Relaxed structures from a DFT study of NH2 adsorbed on chlorinated rutile TiO2(110), with 2.6 terminal Cl and 2.6 bridging Cl per nm²

They can include metastable forms and reference structures, such as a clean host or a free molecule. Learned potentials proposed many of the starting structures, and made any amorphous part.

A slab (Cl6H14NO75Ti36, net moment 1 μB), relaxed in r2SCAN+rVV10 with the first 54 atoms held:
132
Lattice="10.9719 0 0 3.3121 10.4601 0 0 0 28" pbc="T T F"
H 0.694 0.504 5
H 3.074 2.247 5
H 5.455 3.991 5
H 7.835 5.734 5
H 10.216 7.477 5
H 12.597 9.221 5
H 6.2 1.511 5.433
O 2.484 1.582 5.391
O 4.865 3.325 5.391
H 8.581 3.255 5.433
H 10.962 4.998 5.433
O 7.245 5.068 5.391
H 2.371 6.741 5.433
O 9.626 6.812 5.391
H 4.751 8.485 5.433
O 12.007 8.555 5.391
H 7.132 10.228 5.433
O 3.415 10.299 5.391
O 6.676 0.872 6.001
O 9.057 2.615 6.001
O 11.438 4.358 6.001
O 2.846 6.102 6.001
O 5.227 7.845 6.001
O 7.608 9.588 6.001
Ti 0 0 7.27
Ti 5.486 0 7.27
O 9.032 0.152 7.27
O 4.321 1.591 7.27
Ti 2.381 1.743 7.27
Ti 7.867 1.743 7.27
O 11.413 1.895 7.27
O 6.701 3.335 7.27
Ti 4.761 3.487 7.27
Ti 10.247 3.487 7.27
O 2.821 3.639 7.27
O 9.082 5.078 7.27
Ti 1.656 5.23 7.27
Ti 7.142 5.23 7.27
O 5.202 5.382 7.27
O 11.463 6.821 7.27
Ti 4.037 6.973 7.27
Ti 9.523 6.973 7.27
O 7.583 7.125 7.27
O 2.871 8.565 7.27
Ti 6.417 8.717 7.27
Ti 11.903 8.717 7.27
O 9.963 8.869 7.27
O 5.252 10.308 7.27
O 6.676 0.872 8.538
O 9.057 2.615 8.538
O 11.438 4.358 8.538
O 2.846 6.102 8.538
O 5.227 7.845 8.538
O 7.608 9.588 8.538
O 2.429 1.741 9.315
O 4.766 3.448 9.315
O 7.165 5.206 9.293
O 9.566 6.963 9.309
O 11.9 8.689 9.302
O 3.352 10.446 9.282
Ti 13.109 9.553 10.38
O 8.628 0.702 10.526
Ti 6.702 0.849 10.516
Ti 1.296 0.921 10.48
O 11.005 2.453 10.52
Ti 9.075 2.6 10.516
O 2.418 4.199 10.538
Ti 5.91 4.299 10.456
Ti 11.458 4.335 10.508
O 4.807 5.944 10.511
Ti 2.857 6.084 10.495
Ti 8.373 6.106 10.462
O 7.176 7.684 10.516
Ti 5.254 7.823 10.514
O 3.308 7.987 10.542
Ti 7.62 9.589 10.501
O 4.768 1.002 10.59
O 7.144 2.744 10.568
O 9.506 4.484 10.564
O 11.896 6.238 10.563
Ti 10.688 7.798 10.65
O 9.572 9.431 10.553
O 5.69 9.725 10.562
Ti 3.606 2.614 10.747
O 10.946 0.035 11.766
O 7.153 5.223 11.792
O 9.487 6.978 11.83
O 11.955 8.703 11.842
O 2.383 1.729 11.863
O 4.804 3.496 11.859
O 11.466 4.308 12.502
O 2.913 6.048 12.496
O 5.26 7.803 12.544
O 7.645 9.546 12.526
O 6.737 0.844 12.61
O 9.089 2.535 12.597
Ti 10.977 0.022 13.521
Ti 7.166 5.205 13.553
Ti 4.066 6.918 13.629
Ti 7.917 1.693 13.711
O 11.412 6.759 13.663
O 2.98 8.594 13.697
Ti 12.01 8.585 13.694
O 11.434 1.87 13.849
O 9.067 5.042 13.82
Ti 1.648 5.123 13.798
O 5.233 5.376 13.848
Ti 6.513 8.762 13.827
O 5.238 10.276 13.812
O 4.355 1.581 13.889
O 6.763 3.324 13.866
O 2.88 3.633 13.908
Ti 10.355 3.566 13.869
O 7.568 7.064 13.861
O 10.059 8.843 13.886
Ti 8.75 10.365 13.882
O 9.084 0.066 13.963
Ti 2.384 1.697 14.041
Ti 9.527 6.98 13.953
Ti 4.825 3.453 14.051
O 11.488 4.397 15.002
O 7.615 9.539 15.016
O 2.595 6.386 15.051
N 12.809 7.439 15.644
Cl 5.169 7.805 15.645
Cl 6.691 0.768 15.684
Cl 9.141 2.632 15.679
Cl 9.585 6.901 16.218
H 12.083 6.979 16.2
Cl 2.27 1.584 16.253
Cl 4.9 3.669 16.265
H 13.466 7.9 16.276

A slab (Cl6H14NO75Ti36, net moment 1 μB), relaxed in r2SCAN+rVV10 with the first 54 atoms held:
132
Lattice="10.9719 0 0 3.3121 10.4601 0 0 0 28" pbc="T T F"
H 0.694 0.504 5
H 3.074 2.247 5
H 5.455 3.991 5
H 7.835 5.734 5
H 10.216 7.477 5
H 12.597 9.221 5
H 6.2 1.511 5.433
O 2.484 1.582 5.391
O 4.865 3.325 5.391
H 8.581 3.255 5.433
H 10.962 4.998 5.433
O 7.245 5.068 5.391
H 2.371 6.741 5.433
O 9.626 6.812 5.391
H 4.751 8.485 5.433
O 12.007 8.555 5.391
H 7.132 10.228 5.433
O 3.415 10.299 5.391
O 6.676 0.872 6.001
O 9.057 2.615 6.001
O 11.438 4.358 6.001
O 2.846 6.102 6.001
O 5.227 7.845 6.001
O 7.608 9.588 6.001
Ti 0 0 7.27
Ti 5.486 0 7.27
O 9.032 0.152 7.27
O 4.321 1.591 7.27
Ti 2.381 1.743 7.27
Ti 7.867 1.743 7.27
O 11.413 1.895 7.27
O 6.701 3.335 7.27
Ti 4.761 3.487 7.27
Ti 10.247 3.487 7.27
O 2.821 3.639 7.27
O 9.082 5.078 7.27
Ti 1.656 5.23 7.27
Ti 7.142 5.23 7.27
O 5.202 5.382 7.27
O 11.463 6.821 7.27
Ti 4.037 6.973 7.27
Ti 9.523 6.973 7.27
O 7.583 7.125 7.27
O 2.871 8.565 7.27
Ti 6.417 8.717 7.27
Ti 11.903 8.717 7.27
O 9.963 8.869 7.27
O 5.252 10.308 7.27
O 6.676 0.872 8.538
O 9.057 2.615 8.538
O 11.438 4.358 8.538
O 2.846 6.102 8.538
O 5.227 7.845 8.538
O 7.608 9.588 8.538
O 0.035 0.007 9.287
O 2.413 1.742 9.322
O 4.761 3.456 9.301
O 7.171 5.224 9.289
O 9.542 6.969 9.308
O 11.901 8.699 9.291
Ti 5.954 4.342 10.382
Ti 13.11 9.582 10.361
O 8.63 0.711 10.536
Ti 1.271 0.908 10.545
Ti 6.687 0.858 10.547
Ti 9.073 2.614 10.525
O 7.132 2.756 10.549
O 2.423 4.202 10.544
O 4.802 5.941 10.538
Ti 2.857 6.097 10.538
Ti 8.392 6.131 10.547
O 11.894 6.248 10.54
O 7.178 7.686 10.543
O 3.298 7.996 10.54
Ti 7.611 9.578 10.508
O 4.763 1.016 10.581
O 10.998 2.45 10.557
Ti 3.555 2.587 10.626
Ti 11.46 4.353 10.573
O 9.502 4.489 10.562
Ti 5.232 7.832 10.627
Ti 10.676 7.794 10.582
O 9.566 9.439 10.561
O 5.683 9.733 10.55
O 4.799 3.497 11.849
O 7.144 5.207 11.795
O 9.535 6.963 11.838
O 11.935 8.726 11.816
O 14.275 10.439 11.807
O 2.389 1.732 11.857
O 11.465 4.366 12.515
O 2.859 6.107 12.515
O 7.607 9.566 12.52
O 6.723 0.881 12.599
O 9.057 2.587 12.593
O 5.223 7.839 12.563
Ti 7.159 5.228 13.566
Ti 11.897 8.727 13.594
Ti 3.327 10.447 13.577
Ti 7.893 1.744 13.705
Ti 4.775 3.473 13.688
Ti 10.4 3.59 13.844
Ti 3.937 6.894 13.815
Ti 6.475 8.736 13.798
O 9.059 0.132 13.923
O 4.346 1.6 13.87
O 11.415 1.859 13.859
O 6.73 3.348 13.912
O 2.87 3.609 13.881
O 9.074 5.077 13.86
O 5.257 5.375 13.862
O 11.476 6.873 13.91
O 7.574 7.08 13.858
O 2.857 8.588 13.909
O 9.993 8.861 13.861
O 5.217 10.286 13.86
Ti 8.693 10.382 13.895
Ti 2.373 1.735 14.045
Ti 1.692 5.242 13.98
Ti 9.54 6.964 14.071
O 11.473 4.367 15.04
O 2.878 6.091 15.038
O 7.585 9.56 15.005
Cl 6.667 0.788 15.682
Cl 9.124 2.651 15.678
Cl 5.242 7.833 15.691
Cl 2.358 1.685 16.271
Cl 9.455 6.956 16.29
Cl 4.854 3.688 16.387
H 7.059 4.102 16.395
H 6.146 5.517 16.419
N 6.266 4.586 16.82

A slab (Cl6H14NO75Ti36, net moment 1 μB), relaxed in r2SCAN+rVV10 with the first 54 atoms held:
132
Lattice="10.9719 0 0 3.3121 10.4601 0 0 0 28" pbc="T T F"
H 0.694 0.504 5
H 3.074 2.247 5
H 5.455 3.991 5
H 7.835 5.734 5
H 10.216 7.477 5
H 12.597 9.221 5
H 6.2 1.511 5.433
O 2.484 1.582 5.391
O 4.865 3.325 5.391
H 8.581 3.255 5.433
H 10.962 4.998 5.433
O 7.245 5.068 5.391
H 2.371 6.741 5.433
O 9.626 6.812 5.391
H 4.751 8.485 5.433
O 12.007 8.555 5.391
H 7.132 10.228 5.433
O 3.415 10.299 5.391
O 6.676 0.872 6.001
O 9.057 2.615 6.001
O 11.438 4.358 6.001
O 2.846 6.102 6.001
O 5.227 7.845 6.001
O 7.608 9.588 6.001
Ti 0 0 7.27
Ti 5.486 0 7.27
O 9.032 0.152 7.27
O 4.321 1.591 7.27
Ti 2.381 1.743 7.27
Ti 7.867 1.743 7.27
O 11.413 1.895 7.27
O 6.701 3.335 7.27
Ti 4.761 3.487 7.27
Ti 10.247 3.487 7.27
O 2.821 3.639 7.27
O 9.082 5.078 7.27
Ti 1.656 5.23 7.27
Ti 7.142 5.23 7.27
O 5.202 5.382 7.27
O 11.463 6.821 7.27
Ti 4.037 6.973 7.27
Ti 9.523 6.973 7.27
O 7.583 7.125 7.27
O 2.871 8.565 7.27
Ti 6.417 8.717 7.27
Ti 11.903 8.717 7.27
O 9.963 8.869 7.27
O 5.252 10.308 7.27
O 6.676 0.872 8.538
O 9.057 2.615 8.538
O 11.438 4.358 8.538
O 2.846 6.102 8.538
O 5.227 7.845 8.538
O 7.608 9.588 8.538
O 2.429 1.742 9.315
O 4.766 3.448 9.315
O 7.164 5.207 9.293
O 9.565 6.964 9.309
O 11.9 8.69 9.303
O 3.352 10.447 9.282
Ti 13.11 9.553 10.381
O 8.628 0.703 10.527
Ti 6.703 0.846 10.516
Ti 1.296 0.922 10.48
O 11.005 2.454 10.521
Ti 9.074 2.6 10.516
O 2.418 4.199 10.539
Ti 5.912 4.298 10.456
Ti 11.456 4.336 10.508
O 4.807 5.944 10.511
Ti 2.86 6.079 10.494
Ti 8.372 6.107 10.462
O 7.176 7.685 10.516
Ti 5.251 7.825 10.514
O 3.308 7.987 10.542
Ti 7.619 9.588 10.501
O 4.768 1.002 10.59
O 7.145 2.744 10.568
O 9.506 4.484 10.563
O 11.897 6.238 10.563
O 9.572 9.432 10.553
O 5.69 9.725 10.561
Ti 3.608 2.612 10.747
Ti 10.691 7.796 10.65
O 10.946 0.035 11.767
O 7.153 5.224 11.792
O 9.486 6.979 11.83
O 11.955 8.704 11.841
O 2.383 1.73 11.863
O 4.804 3.497 11.859
O 11.466 4.309 12.502
O 2.914 6.049 12.496
O 5.259 7.804 12.544
O 7.645 9.547 12.527
O 6.738 0.844 12.611
O 9.089 2.536 12.597
Ti 10.977 0.023 13.522
Ti 7.165 5.204 13.553
Ti 4.067 6.918 13.63
Ti 7.918 1.692 13.711
O 11.411 6.76 13.664
O 2.98 8.594 13.698
Ti 12.011 8.584 13.695
O 11.435 1.871 13.848
O 9.066 5.042 13.82
Ti 1.648 5.124 13.798
O 5.233 5.377 13.848
Ti 6.513 8.764 13.827
O 5.238 10.277 13.812
O 4.356 1.582 13.89
O 6.763 3.324 13.867
O 2.88 3.634 13.908
Ti 10.354 3.567 13.87
O 7.567 7.064 13.862
O 10.06 8.842 13.887
Ti 8.749 10.366 13.882
O 9.085 0.066 13.963
Ti 2.383 1.699 14.041
Ti 9.525 6.982 13.951
Ti 4.826 3.453 14.051
O 11.488 4.399 15.002
O 7.615 9.539 15.017
O 2.595 6.388 15.051
N 12.813 7.442 15.644
Cl 5.17 7.806 15.647
Cl 6.692 0.768 15.685
Cl 9.143 2.632 15.68
Cl 9.586 6.904 16.217
H 12.084 6.984 16.2
Cl 2.269 1.584 16.254
Cl 4.899 3.67 16.265
H 13.47 7.903 16.276

A slab (Cl6H14NO75Ti36, net moment 1 μB), relaxed in r2SCAN+rVV10 with the first 54 atoms held:
132
Lattice="10.9719 0 0 3.3121 10.4601 0 0 0 28" pbc="T T F"
H 0.694 0.504 5
H 3.074 2.247 5
H 5.455 3.991 5
H 7.835 5.734 5
H 10.216 7.477 5
H 12.597 9.221 5
H 6.2 1.511 5.433
O 2.484 1.582 5.391
O 4.865 3.325 5.391
H 8.581 3.255 5.433
H 10.962 4.998 5.433
O 7.245 5.068 5.391
H 2.371 6.741 5.433
O 9.626 6.812 5.391
H 4.751 8.485 5.433
O 12.007 8.555 5.391
H 7.132 10.228 5.433
O 3.415 10.299 5.391
O 6.676 0.872 6.001
O 9.057 2.615 6.001
O 11.438 4.358 6.001
O 2.846 6.102 6.001
O 5.227 7.845 6.001
O 7.608 9.588 6.001
Ti 0 0 7.27
Ti 5.486 0 7.27
O 9.032 0.152 7.27
O 4.321 1.591 7.27
Ti 2.381 1.743 7.27
Ti 7.867 1.743 7.27
O 11.413 1.895 7.27
O 6.701 3.335 7.27
Ti 4.761 3.487 7.27
Ti 10.247 3.487 7.27
O 2.821 3.639 7.27
O 9.082 5.078 7.27
Ti 1.656 5.23 7.27
Ti 7.142 5.23 7.27
O 5.202 5.382 7.27
O 11.463 6.821 7.27
Ti 4.037 6.973 7.27
Ti 9.523 6.973 7.27
O 7.583 7.125 7.27
O 2.871 8.565 7.27
Ti 6.417 8.717 7.27
Ti 11.903 8.717 7.27
O 9.963 8.869 7.27
O 5.252 10.308 7.27
O 6.676 0.872 8.538
O 9.057 2.615 8.538
O 11.438 4.358 8.538
O 2.846 6.102 8.538
O 5.227 7.845 8.538
O 7.608 9.588 8.538
O 0.029 0.003 9.284
O 2.416 1.746 9.31
O 4.768 3.463 9.313
O 7.16 5.219 9.3
O 9.543 6.97 9.302
O 11.903 8.701 9.293
Ti 1.258 0.903 10.438
Ti 13.09 9.566 10.384
O 8.627 0.708 10.539
Ti 6.694 0.851 10.548
O 11.005 2.449 10.549
Ti 9.069 2.621 10.527
O 2.417 4.2 10.548
Ti 5.941 4.334 10.472
O 4.802 5.949 10.546
Ti 2.848 6.104 10.54
Ti 8.371 6.118 10.505
O 11.893 6.248 10.539
O 7.175 7.69 10.544
O 3.297 7.997 10.537
Ti 7.605 9.589 10.505
O 5.683 9.739 10.545
O 4.758 1.012 10.575
Ti 3.647 2.655 10.649
O 7.138 2.754 10.558
Ti 11.464 4.346 10.577
O 9.502 4.487 10.555
Ti 5.235 7.828 10.621
Ti 10.658 7.782 10.6
O 9.564 9.439 10.558
O 7.164 5.213 11.805
O 9.533 6.959 11.833
O 11.934 8.724 11.817
O 3.31 10.449 11.806
O 2.387 1.725 11.858
O 4.791 3.49 11.855
O 11.455 4.362 12.515
O 2.849 6.114 12.511
O 7.606 9.571 12.519
O 6.708 0.879 12.604
O 9.067 2.582 12.591
O 5.222 7.849 12.561
Ti 7.163 5.224 13.575
Ti 11.893 8.733 13.6
Ti 3.328 10.45 13.57
Ti 2.405 1.739 13.715
Ti 7.89 1.756 13.701
O 5.257 5.391 13.823
Ti 3.929 6.904 13.813
Ti 6.468 8.721 13.795
O 9.991 8.864 13.847
O 5.226 10.288 13.848
O 9.055 0.132 13.916
O 4.321 1.592 13.917
O 11.428 1.861 13.882
O 6.734 3.346 13.881
O 2.844 3.599 13.859
Ti 10.4 3.58 13.86
O 9.078 5.079 13.864
O 11.479 6.875 13.904
O 7.58 7.083 13.852
O 2.854 8.59 13.911
Ti 8.7 10.374 13.879
Ti 4.779 3.521 14.012
Ti 1.685 5.247 13.973
Ti 9.54 6.955 14.065
O 11.477 4.365 15.046
O 2.878 6.087 15.03
O 7.584 9.559 15.009
Cl 6.67 0.768 15.682
Cl 9.102 2.655 15.664
Cl 5.248 7.828 15.677
Cl 2.033 1.639 16.344
Cl 4.825 3.69 16.258
Cl 9.486 6.99 16.28
H 3.577 0.067 16.648
H 4.098 1.548 17.118
N 3.329 0.881 17.217

A slab (Cl6H14NO75Ti36, net moment 1 μB), relaxed in r2SCAN+rVV10 with the first 54 atoms held:
132
Lattice="10.9719 0 0 3.3121 10.4601 0 0 0 28" pbc="T T F"
H 0.694 0.504 5
H 3.074 2.247 5
H 5.455 3.991 5
H 7.835 5.734 5
H 10.216 7.477 5
H 12.597 9.221 5
H 6.2 1.511 5.433
O 2.484 1.582 5.391
O 4.865 3.325 5.391
H 8.581 3.255 5.433
H 10.962 4.998 5.433
O 7.245 5.068 5.391
H 2.371 6.741 5.433
O 9.626 6.812 5.391
H 4.751 8.485 5.433
O 12.007 8.555 5.391
H 7.132 10.228 5.433
O 3.415 10.299 5.391
O 6.676 0.872 6.001
O 9.057 2.615 6.001
O 11.438 4.358 6.001
O 2.846 6.102 6.001
O 5.227 7.845 6.001
O 7.608 9.588 6.001
Ti 0 0 7.27
Ti 5.486 0 7.27
O 9.032 0.152 7.27
O 4.321 1.591 7.27
Ti 2.381 1.743 7.27
Ti 7.867 1.743 7.27
O 11.413 1.895 7.27
O 6.701 3.335 7.27
Ti 4.761 3.487 7.27
Ti 10.247 3.487 7.27
O 2.821 3.639 7.27
O 9.082 5.078 7.27
Ti 1.656 5.23 7.27
Ti 7.142 5.23 7.27
O 5.202 5.382 7.27
O 11.463 6.821 7.27
Ti 4.037 6.973 7.27
Ti 9.523 6.973 7.27
O 7.583 7.125 7.27
O 2.871 8.565 7.27
Ti 6.417 8.717 7.27
Ti 11.903 8.717 7.27
O 9.963 8.869 7.27
O 5.252 10.308 7.27
O 6.676 0.872 8.538
O 9.057 2.615 8.538
O 11.438 4.358 8.538
O 2.846 6.102 8.538
O 5.227 7.845 8.538
O 7.608 9.588 8.538
O 2.405 1.737 9.305
O 4.777 3.468 9.302
O 7.161 5.221 9.304
O 9.54 6.968 9.302
O 11.911 8.707 9.301
O 3.335 10.459 9.284
Ti 1.234 0.884 10.441
Ti 13.101 9.576 10.423
O 8.627 0.711 10.542
Ti 6.694 0.848 10.546
Ti 9.065 2.623 10.526
O 2.416 4.2 10.538
Ti 5.944 4.336 10.489
O 4.801 5.948 10.543
Ti 2.847 6.107 10.537
Ti 8.373 6.12 10.511
O 11.896 6.25 10.535
O 7.174 7.688 10.547
O 3.298 7.993 10.541
Ti 7.605 9.591 10.503
O 4.758 1.011 10.568
O 11.004 2.451 10.554
Ti 3.655 2.663 10.608
O 7.137 2.755 10.556
Ti 11.465 4.345 10.563
O 9.5 4.487 10.557
Ti 5.237 7.824 10.623
Ti 10.667 7.787 10.581
O 9.566 9.44 10.554
O 5.684 9.737 10.551
O 2.398 1.732 11.828
O 4.782 3.488 11.842
O 7.156 5.211 11.815
O 9.536 6.963 11.833
O 11.93 8.722 11.823
O 3.311 10.445 11.822
O 11.456 4.386 12.506
O 2.854 6.107 12.516
O 7.623 9.561 12.517
O 6.712 0.881 12.602
O 9.049 2.589 12.594
O 5.219 7.832 12.568
Ti 2.394 1.743 13.632
Ti 7.156 5.216 13.588
Ti 11.887 8.731 13.602
Ti 3.335 10.45 13.649
Ti 7.879 1.748 13.701
O 11.439 1.893 13.793
Ti 10.405 3.588 13.823
Ti 3.93 6.892 13.811
Ti 6.481 8.731 13.775
O 5.258 10.299 13.794
O 9.049 0.133 13.931
O 4.316 1.584 13.893
O 6.722 3.339 13.918
O 2.831 3.59 13.866
O 9.069 5.074 13.86
O 5.25 5.373 13.867
O 11.478 6.875 13.904
O 7.572 7.075 13.855
O 2.85 8.582 13.927
O 9.992 8.862 13.855
Ti 8.691 10.381 13.909
Ti 1.681 5.249 13.978
Ti 9.535 6.958 14.048
Ti 4.766 3.499 14.052
O 11.467 4.364 15.035
O 2.872 6.087 15.037
O 7.579 9.551 15.005
Cl 6.677 0.768 15.691
Cl 9.117 2.665 15.681
Cl 5.252 7.824 15.694
N 0.329 0.227 15.968
Cl 4.685 3.542 16.286
Cl 9.489 6.979 16.272
H 10.494 0.683 16.4
Cl 1.694 1.219 16.409
H 3.82 9.783 16.41

A slab (Cl6H14NO75Ti36, net moment 1 μB), relaxed in r2SCAN+rVV10 with the first 54 atoms held:
132
Lattice="10.9719 0 0 3.3121 10.4601 0 0 0 28" pbc="T T F"
H 0.694 0.504 5
H 3.074 2.247 5
H 5.455 3.991 5
H 7.835 5.734 5
H 10.216 7.477 5
H 12.597 9.221 5
H 6.2 1.511 5.433
O 2.484 1.582 5.391
O 4.865 3.325 5.391
H 8.581 3.255 5.433
H 10.962 4.998 5.433
O 7.245 5.068 5.391
H 2.371 6.741 5.433
O 9.626 6.812 5.391
H 4.751 8.485 5.433
O 12.007 8.555 5.391
H 7.132 10.228 5.433
O 3.415 10.299 5.391
O 6.676 0.872 6.001
O 9.057 2.615 6.001
O 11.438 4.358 6.001
O 2.846 6.102 6.001
O 5.227 7.845 6.001
O 7.608 9.588 6.001
Ti 0 0 7.27
Ti 5.486 0 7.27
O 9.032 0.152 7.27
O 4.321 1.591 7.27
Ti 2.381 1.743 7.27
Ti 7.867 1.743 7.27
O 11.413 1.895 7.27
O 6.701 3.335 7.27
Ti 4.761 3.487 7.27
Ti 10.247 3.487 7.27
O 2.821 3.639 7.27
O 9.082 5.078 7.27
Ti 1.656 5.23 7.27
Ti 7.142 5.23 7.27
O 5.202 5.382 7.27
O 11.463 6.821 7.27
Ti 4.037 6.973 7.27
Ti 9.523 6.973 7.27
O 7.583 7.125 7.27
O 2.871 8.565 7.27
Ti 6.417 8.717 7.27
Ti 11.903 8.717 7.27
O 9.963 8.869 7.27
O 5.252 10.308 7.27
O 6.676 0.872 8.538
O 9.057 2.615 8.538
O 11.438 4.358 8.538
O 2.846 6.102 8.538
O 5.227 7.845 8.538
O 7.608 9.588 8.538
O 0.033 0.005 9.264
O 2.419 1.747 9.295
O 4.778 3.469 9.304
O 7.163 5.221 9.29
O 9.528 6.957 9.29
O 11.904 8.7 9.267
Ti 13.114 9.579 10.352
O 8.631 0.708 10.52
Ti 1.306 0.931 10.505
O 11.002 2.452 10.535
Ti 9.077 2.612 10.548
O 2.421 4.207 10.538
Ti 5.947 4.338 10.476
O 4.797 5.951 10.538
O 11.892 6.247 10.524
O 7.178 7.692 10.546
Ti 10.648 7.766 10.535
O 3.296 7.996 10.52
O 9.563 9.435 10.536
Ti 7.615 9.581 10.521
O 5.687 9.734 10.535
Ti 6.691 0.855 10.569
O 4.768 1.011 10.565
O 7.139 2.748 10.552
Ti 11.461 4.35 10.584
O 9.508 4.485 10.552
Ti 2.858 6.096 10.554
Ti 8.323 6.083 10.589
Ti 5.231 7.838 10.646
Ti 3.613 2.631 10.688
O 2.391 1.727 11.833
O 7.164 5.212 11.811
O 9.546 6.968 11.826
O 11.929 8.725 11.78
O 14.275 10.44 11.77
O 4.79 3.494 11.851
O 11.473 4.367 12.496
O 2.842 6.115 12.498
O 5.215 7.856 12.543
O 7.609 9.582 12.502
O 6.719 0.862 12.573
O 9.072 2.579 12.565
Ti 3.321 10.454 13.538
Ti 11.896 8.741 13.555
Ti 7.876 1.765 13.681
Ti 7.14 5.242 13.727
O 11.408 1.862 13.81
O 6.739 3.318 13.82
Ti 10.392 3.599 13.831
O 9.103 5.081 13.808
O 5.237 5.402 13.768
Ti 3.929 6.903 13.805
O 7.585 7.112 13.803
Ti 6.483 8.738 13.787
O 9.995 8.869 13.822
O 5.214 10.281 13.81
O 9.057 0.133 13.881
O 4.337 1.595 13.862
Ti 4.756 3.485 13.923
O 2.843 3.598 13.851
O 11.487 6.875 13.871
O 2.854 8.589 13.875
Ti 8.691 10.398 13.89
Ti 2.354 1.717 14.033
Ti 1.695 5.233 13.966
Ti 9.566 6.968 13.984
O 11.469 4.37 15.026
O 2.879 6.091 15.021
O 7.582 9.563 14.992
Cl 9.15 2.608 15.646
Cl 6.684 0.779 15.656
Cl 5.212 7.875 15.667
N 7.143 5.218 15.865
Cl 2.255 1.611 16.241
Cl 4.876 3.678 16.193
Cl 9.496 6.985 16.234
H 7.644 4.54 16.436
H 6.68 5.91 16.449
